Relaxed structures: F-43m AlAs(110) on P63/mmc MoSe2(0001)

5 cells of AlAs(110) on 12 of MoSe2(0001), with [1-1-1] along [11-20]; the film is strained by +1.2% and −0.9% in the plane and +0.0% along its normal. The learned potential PET-MAD placed the film on the substrate, for up to three pairs of terminations. DFT then relaxed up to 6 Å on each side of the interface, with the rest of the substrate held and the rest of the film rigid, and the same atoms of each slab alone.

The strained slab of F-43m AlAs(110) alone (45 Al and 45 As atoms), relaxed in r2SCAN+rVV10:
90
Lattice="-9.9299 0 0 3.31 -11.466 0 0 0 30.24" pbc="T T F"
As 0.951 -11.299 6.9
As -5.67 -9.004 6.903
As -2.358 -6.711 6.9
As 0.95 -4.417 6.904
As -5.668 -2.125 6.902
Al 1.946 -9.207 7.576
Al -4.673 -6.913 7.576
Al -1.364 -4.619 7.576
Al -7.982 -2.327 7.576
Al -4.673 -0.034 7.576
Al -4.932 -9.992 9.022
Al -1.621 -7.697 9.021
Al -8.241 -5.405 9.022
Al -4.932 -3.112 9.022
Al -1.621 -0.818 9.021
As -2.461 -9.999 9.129
As 0.851 -7.708 9.13
As -5.77 -5.415 9.129
As -2.46 -3.122 9.13
As -9.08 -0.829 9.129
Al -1.602 -11.154 11.132
As 0.873 -11.17 11.095
As -5.747 -8.876 11.095
Al 1.708 -8.861 11.132
Al -4.911 -6.568 11.132
As -2.437 -6.583 11.095
Al -1.602 -4.275 11.132
As 0.873 -4.29 11.096
Al -8.221 -1.982 11.132
As -5.746 -1.997 11.095
Al -4.922 -9.999 13.115
As -2.455 -10.005 13.115
Al -1.612 -7.706 13.115
As 0.855 -7.712 13.115
Al -8.232 -5.412 13.115
As -5.764 -5.418 13.115
Al -4.922 -3.119 13.115
As -2.455 -3.125 13.115
As -9.074 -0.832 13.115
Al -1.612 -0.826 13.115
As 0.855 -11.151 15.119
Al -1.612 -11.145 15.119
As -5.764 -8.858 15.119
Al 1.698 -8.852 15.119
Al -4.922 -6.559 15.119
As -2.455 -6.565 15.119
Al -1.612 -4.266 15.119
As 0.855 -4.272 15.119
Al -8.232 -1.973 15.119
As -5.764 -1.978 15.119
Al -4.922 -9.999 17.123
As -2.455 -10.005 17.123
Al -1.612 -7.706 17.123
As 0.855 -7.712 17.123
Al -8.232 -5.412 17.123
As -5.764 -5.418 17.123
Al -4.922 -3.119 17.123
As -2.455 -3.125 17.123
As -9.074 -0.832 17.123
Al -1.612 -0.826 17.123
Al -1.601 -11.159 19.104
As 0.873 -11.173 19.145
As -5.747 -8.88 19.145
Al 1.709 -8.866 19.104
Al -4.911 -6.573 19.104
As -2.437 -6.587 19.145
Al -1.601 -4.279 19.104
As 0.873 -4.294 19.145
Al -8.221 -1.986 19.104
As -5.747 -2.001 19.145
As -2.461 -9.998 21.106
As 0.849 -7.705 21.106
As -5.771 -5.412 21.106
As -2.461 -3.119 21.106
As -9.081 -0.826 21.106
Al -4.933 -9.991 21.22
Al -1.623 -7.698 21.22
Al -8.243 -5.405 21.22
Al -4.933 -3.111 21.22
Al -1.623 -0.818 21.22
Al 1.949 -9.202 22.658
Al -4.671 -6.909 22.658
Al -1.361 -4.616 22.658
Al -7.981 -2.322 22.658
Al -4.671 -0.029 22.658
As 0.952 -11.288 23.34
As -5.668 -8.995 23.34
As -2.358 -6.702 23.34
As 0.952 -4.408 23.34
As -5.668 -2.115 23.34
